Relaxed surfaces of SeSb3Er4 (R-3m)

Miller indices refer to the conventional cell with roughly a = 4.2 Å, c = 41.7 Å. A slab's termination, or an adsorbate's site, needn't be the most stable one. Unless it was free, the lattice is the bulk crystal's, which may come from another functional.

A (01-18) slab (16 Er, 12 Sb and 4 Se atoms), relaxed in r2SCAN+rVV10:
32
Lattice="4.2523 0 0 0 16.9232 0 0 0 24.41" pbc="T T F"
Sb 2.126 2.046 7.43
Sb 2.126 14.603 7.483
Sb 2.126 6.397 7.551
Er 0 4.201 7.769
Se 2.126 10.449 7.806
Er 0 16.806 7.764
Er 0 12.521 7.921
Er 0 8.425 8.068
Er 2.126 2.064 10.561
Er 2.126 14.68 10.648
Sb 0 4.226 10.697
Er 2.126 6.351 10.697
Er 2.126 10.373 10.737
Sb 0 16.833 10.716
Se 0 8.359 10.822
Sb 0 12.511 10.817
Sb 2.126 2.103 13.593
Se 2.126 6.255 13.588
Er 0 4.241 13.673
Er 0 8.262 13.712
Sb 2.126 10.388 13.713
Sb 2.126 14.704 13.694
Er 0 12.55 13.849
Er 0 16.856 13.762
Er 2.126 6.189 16.342
Er 2.126 2.093 16.489
Se 0 4.164 16.603
Er 2.126 10.412 16.641
Er 2.126 14.73 16.646
Sb 0 0.011 16.927
Sb 0 8.217 16.859
Sb 0 12.567 16.98

A (0 1 -1 11) slab (32 Er, 24 Sb and 8 Se atoms), relaxed in r2SCAN+rVV10:
64
Lattice="8.5047 0 0 2.1262 19.2947 0 0 0 25.8022" pbc="T T F"
Se 8.5 0.221 7.691
Sb 4.25 4.074 7.993
Sb 8.507 4.333 8.106
Er 1.908 2.171 8.153
Er 6.596 2.177 8.156
Er 2.182 6.323 8.724
Er 6.323 6.322 8.709
Sb 8.5 8.437 8.711
Sb 4.257 8.482 8.701
Er 2.111 10.538 9.304
Er 6.393 10.514 9.426
Sb 4.256 12.687 9.434
Sb 8.499 12.699 9.431
Er 2.13 14.633 10.198
Er 6.375 14.622 10.229
Se 4.269 16.639 10.333
Se 8.487 16.639 10.334
Er 2.125 18.683 10.418
Er 6.378 18.547 10.788
Sb 2.153 1.455 10.96
Sb 6.351 1.458 10.964
Er 4.25 3.66 11.167
Er 8.508 3.68 11.237
Sb 2.133 5.791 11.624
Sb 6.372 5.79 11.602
Er 4.261 7.944 11.806
Er 8.496 7.942 11.802
Sb 2.126 10.074 12.176
Sb 6.38 10.051 12.351
Er 4.26 12.171 12.541
Er 8.5 12.174 12.541
Se 2.127 14.14 12.885
Se 6.378 14.14 12.918
Er 4.245 16.109 13.262
Er 8.509 16.107 13.261
Sb 2.124 18.23 13.451
Sb 6.379 18.207 13.626
Er 2.117 1.041 13.996
Er 6.387 1.044 14
Sb 4.245 3.195 14.178
Sb 8.511 3.196 14.2
Er 2.129 5.326 14.635
Er 6.376 5.306 14.565
Sb 4.226 7.531 14.842
Sb 8.532 7.528 14.838
Er 2.127 9.733 15.014
Er 6.38 9.598 15.384
Se 4.235 11.641 15.469
Se 8.523 11.642 15.468
Er 6.375 13.647 15.604
Er 2.13 13.658 15.573
Sb 4.249 15.594 16.368
Sb 8.51 15.582 16.371
Er 2.111 17.767 16.376
Er 6.393 17.743 16.499
Sb 2.122 0.504 17.101
Sb 6.383 0.549 17.092
Er 4.196 2.663 17.078
Er 8.56 2.664 17.094
Er 4.47 6.815 17.649
Er 8.287 6.809 17.647
Sb 6.376 4.653 17.696
Sb 2.128 4.911 17.81
Se 6.383 8.765 18.112

A (01-15) slab (32 Er, 24 Sb and 8 Se atoms), relaxed in r2SCAN+rVV10:
64
Lattice="8.5047 0 0 2.1262 15.0873 0 0 0 28.7365" pbc="T T F"
Se 2.125 14.777 7.828
Sb 6.377 11.052 8.301
Sb 2.127 10.918 8.489
Er 4.132 13.031 8.453
Er 8.624 13.03 8.451
Er 4.292 8.892 9.023
Er 8.464 8.898 9.025
Sb 2.121 6.784 9.107
Sb 6.383 6.756 9.133
Er 8.516 4.728 9.823
Er 4.24 4.751 9.842
Sb 2.163 2.564 9.934
Sb 6.341 2.576 9.937
Er 8.5 0.605 10.496
Er 4.255 0.554 10.668
Se 4.227 13.592 11.138
Se 8.529 13.59 11.137
Er 6.377 11.606 11.447
Er 2.127 11.589 11.55
Sb 4.266 9.525 11.882
Sb 8.491 9.526 11.884
Er 2.126 7.39 12.198
Er 6.379 7.386 12.233
Sb 4.249 5.308 12.74
Sb 8.508 5.302 12.724
Er 2.123 3.166 13.023
Er 6.381 3.169 13.027
Sb 8.504 1.061 13.504
Sb 4.253 1.062 13.561
Er 4.242 14.061 13.946
Er 8.515 14.062 13.945
Se 6.379 12.092 14.321
Se 2.126 12.09 14.416
Er 4.263 10.121 14.79
Er 8.494 10.12 14.791
Sb 2.125 8.032 15.176
Sb 6.379 8.034 15.232
Er 4.255 5.928 15.714
Er 8.502 5.926 15.709
Sb 2.129 3.787 15.997
Sb 6.375 3.793 16.013
Er 4.253 1.704 16.538
Er 8.505 1.708 16.504
Sb 4.239 14.657 16.854
Sb 8.519 14.656 16.852
Er 6.378 12.593 17.187
Er 2.127 12.576 17.29
Se 4.277 10.59 17.599
Se 8.481 10.592 17.6
Er 2.123 8.541 18.069
Er 6.383 8.49 18.241
Sb 4.216 6.531 18.803
Sb 8.542 6.519 18.8
Er 2.138 4.344 18.895
Er 6.367 4.367 18.914
Sb 4.258 2.311 19.63
Sb 8.5 2.339 19.604
Er 2.086 0.203 19.714
Er 6.419 0.197 19.712
Sb 6.378 13.264 20.247
Er 4.373 11.151 20.283
Er 8.385 11.152 20.285
Sb 2.127 13.13 20.436
Se 6.38 9.405 20.909

A (01-18) slab (12 Er, 9 Sb and 3 Se atoms), relaxed in RPBE:
24
Lattice="4.3304 0 0 0 17.225 0 0 0 21.5157" pbc="T T F"
Sb 2.165 2.077 7.485
Sb 2.165 6.501 7.475
Sb 2.165 14.877 7.533
Er 0 4.272 7.731
Se 2.165 10.647 7.801
Er 0 17.109 7.785
Er 0 12.757 7.921
Er 0 8.576 7.994
Er 2.165 2.099 10.716
Sb 0 4.305 10.682
Er 2.165 6.478 10.691
Se 0 8.516 10.758
Er 2.165 10.553 10.825
Sb 0 12.727 10.834
Er 2.165 14.932 10.8
Sb 0 17.128 10.758
Er 0 8.455 13.521
Er 0 4.274 13.595
Se 2.165 6.384 13.715
Er 0 17.148 13.73
Er 0 12.759 13.785
Sb 2.165 2.154 13.982
Sb 2.165 10.53 14.04
Sb 2.165 14.955 14.031

A (01-18) slab with H added as an adsorbate (24 Er, 1 H, 18 Sb and 6 Se atoms), relaxed in RPBE with the first 32 atoms held:
49
Lattice="8.6608 0 0 0 17.225 0 0 0 21.5157" pbc="T T F"
Sb 2.165 2.077 6.235
Sb 6.496 2.077 6.235
Sb 2.165 6.501 6.225
Sb 6.496 6.501 6.225
Sb 2.165 14.877 6.283
Sb 6.496 14.877 6.283
Er 0 4.272 6.481
Er 4.33 4.272 6.481
Er 0 17.109 6.535
Er 4.33 17.109 6.535
Se 2.165 10.647 6.551
Se 6.496 10.647 6.551
Er 0 8.576 6.744
Er 4.33 8.576 6.744
Er 0 12.757 6.671
Er 4.33 12.757 6.671
Sb 0 4.305 9.432
Sb 4.33 4.305 9.432
Er 2.165 6.478 9.441
Er 6.496 6.478 9.441
Er 2.165 2.099 9.466
Er 6.496 2.099 9.466
Se 0 8.516 9.508
Se 4.33 8.516 9.508
Sb 0 17.128 9.508
Sb 4.33 17.128 9.508
Er 2.165 10.553 9.575
Er 6.496 10.553 9.575
Sb 0 12.727 9.584
Sb 4.33 12.727 9.584
Er 2.165 14.932 9.55
Er 6.496 14.932 9.55
Er 4.331 4.218 12.337
Se 2.399 6.396 12.297
Se 6.262 6.396 12.297
Er 4.33 8.528 12.271
Er 0.001 4.52 12.469
Er 0 8.18 12.451
Er 4.33 12.713 12.541
Er 0 12.787 12.541
Er 0 17.139 12.485
Er 4.33 17.205 12.485
Sb 2.109 2.19 12.725
Sb 6.552 2.19 12.724
Sb 2.099 10.501 12.781
Sb 6.561 10.502 12.78
Sb 2.19 14.958 12.772
Sb 6.471 14.958 12.772
H 0 6.371 13.654

A (01-18) slab with H added as an adsorbate (24 Er, 1 H, 18 Sb and 6 Se atoms), relaxed in RPBE with the first 32 atoms held:
49
Lattice="8.6608 0 0 0 17.225 0 0 0 21.5157" pbc="T T F"
Sb 2.165 2.077 6.235
Sb 6.496 2.077 6.235
Sb 2.165 6.501 6.225
Sb 6.496 6.501 6.225
Sb 2.165 14.877 6.283
Sb 6.496 14.877 6.283
Er 0 4.272 6.481
Er 4.33 4.272 6.481
Er 0 17.109 6.535
Er 4.33 17.109 6.535
Se 2.165 10.647 6.551
Se 6.496 10.647 6.551
Er 0 8.576 6.744
Er 4.33 8.576 6.744
Er 0 12.757 6.671
Er 4.33 12.757 6.671
Sb 0 4.305 9.432
Sb 4.33 4.305 9.432
Er 2.165 6.478 9.441
Er 6.496 6.478 9.441
Er 2.165 2.099 9.466
Er 6.496 2.099 9.466
Se 0 8.516 9.508
Se 4.33 8.516 9.508
Sb 0 17.128 9.508
Sb 4.33 17.128 9.508
Er 2.165 10.553 9.575
Er 6.496 10.553 9.575
Sb 0 12.727 9.584
Sb 4.33 12.727 9.584
Er 2.165 14.932 9.55
Er 6.496 14.932 9.55
Er 0 4.275 12.348
Er 4.33 8.438 12.281
Er 0 8.455 12.285
Er 4.331 4.266 12.351
Se 2.161 6.377 12.454
Se 6.5 6.377 12.454
Er 0 17.142 12.488
Er 4.33 17.165 12.482
Er 4.331 12.768 12.553
Sb 2.16 2.164 12.724
Sb 6.501 2.164 12.724
Sb 2.189 10.503 12.743
Sb 6.471 10.503 12.743
Sb 2.194 14.991 12.736
Sb 6.467 14.991 12.736
Er 0 12.777 12.858
H 8.66 12.541 14.822
